Relaxed structures: Al0.25Ga0.75As0.0625Sb0.9375/InAs on GaSb(001)

Each layer is strained to the substrate's lattice, and an alloy is one quasirandom cell.

A superlattice of the two layers (Al6As26Ga18In24Sb22), relaxed in r2SCAN:
96
Lattice="8.6394 0 0 0 8.6394 0 0 0 36.4411" pbc="T T T"
Al 8.626 4.319 0.727
Ga 4.407 0 0.846
Al 8.532 0 0.824
Ga 4.324 4.319 0.761
Sb 2.155 0 2.271
As 6.479 0.001 2.264
Sb 2.156 4.32 2.263
Sb 6.475 4.319 2.269
Ga 6.472 2.067 3.705
Ga 6.471 6.573 3.7
Ga 2.166 2.16 3.784
Ga 2.165 6.48 3.783
Sb 4.335 2.144 5.283
Sb 8.622 2.151 5.272
Sb 4.337 6.497 5.279
Sb 8.619 6.489 5.267
Ga 4.337 4.323 6.8
Ga 8.623 4.323 6.797
Ga 4.322 8.638 6.822
Al 8.637 8.636 6.823
Sb 2.162 4.33 8.34
Sb 6.479 4.32 8.346
Sb 2.171 8.637 8.348
Sb 6.469 0 8.356
Al 2.164 2.149 9.898
Ga 6.471 2.163 9.876
Ga 2.171 6.497 9.893
Ga 6.475 6.476 9.873
Sb 4.343 2.147 11.436
Sb 8.615 2.135 11.418
Sb 4.34 6.491 11.427
Sb 8.627 6.5 11.408
Ga 4.326 4.321 12.932
Al 8.635 4.321 12.915
Ga 4.422 8.636 13
Al 8.528 8.635 13.008
Sb 2.168 8.638 14.436
As 6.475 8.636 14.444
Sb 2.166 4.319 14.451
Sb 6.475 4.324 14.451
Ga 6.476 2.061 15.887
Ga 6.475 6.578 15.892
Ga 2.171 2.149 15.968
Ga 2.17 6.489 15.969
Sb 4.344 2.135 17.449
Sb 8.623 2.136 17.437
Sb 8.623 6.503 17.439
Sb 4.342 6.504 17.452
In 0.003 0 19.217
In 4.32 0 19.227
In 4.347 4.319 19.18
In 8.617 4.319 19.172
As 2.159 0 20.734
As 6.484 0 20.736
As 2.16 4.319 20.679
As 6.484 4.319 20.727
In 2.16 2.172 22.236
In 2.16 6.467 22.235
In 6.482 6.478 22.25
In 6.482 2.161 22.25
As 0.005 2.164 23.762
As 4.318 2.164 23.759
As 0.005 6.475 23.761
As 4.317 6.475 23.759
In 0.003 0 25.279
In 4.318 0 25.277
In 0.001 4.32 25.285
In 4.32 4.32 25.282
As 2.161 0 26.798
As 6.48 0 26.799
As 2.161 4.319 26.799
As 6.479 4.319 26.8
In 2.16 2.16 28.316
In 6.479 2.162 28.322
In 2.16 6.479 28.316
In 6.479 6.477 28.322
As 0.004 2.164 29.837
As 4.315 2.164 29.838
As 0.004 6.475 29.837
As 4.315 6.475 29.838
In 0 0 31.348
In 4.317 0 31.349
In 0.011 4.32 31.366
In 4.306 4.32 31.367
As 2.158 0 32.867
As 6.478 0 32.857
As 2.158 4.32 32.919
As 6.479 4.32 32.864
In 2.159 2.133 34.418
In 6.475 2.158 34.374
In 2.159 6.507 34.418
In 6.475 6.481 34.374
As 4.34 2.141 35.932
As 8.614 2.136 35.936
As 4.34 6.498 35.932
As 8.614 6.503 35.937
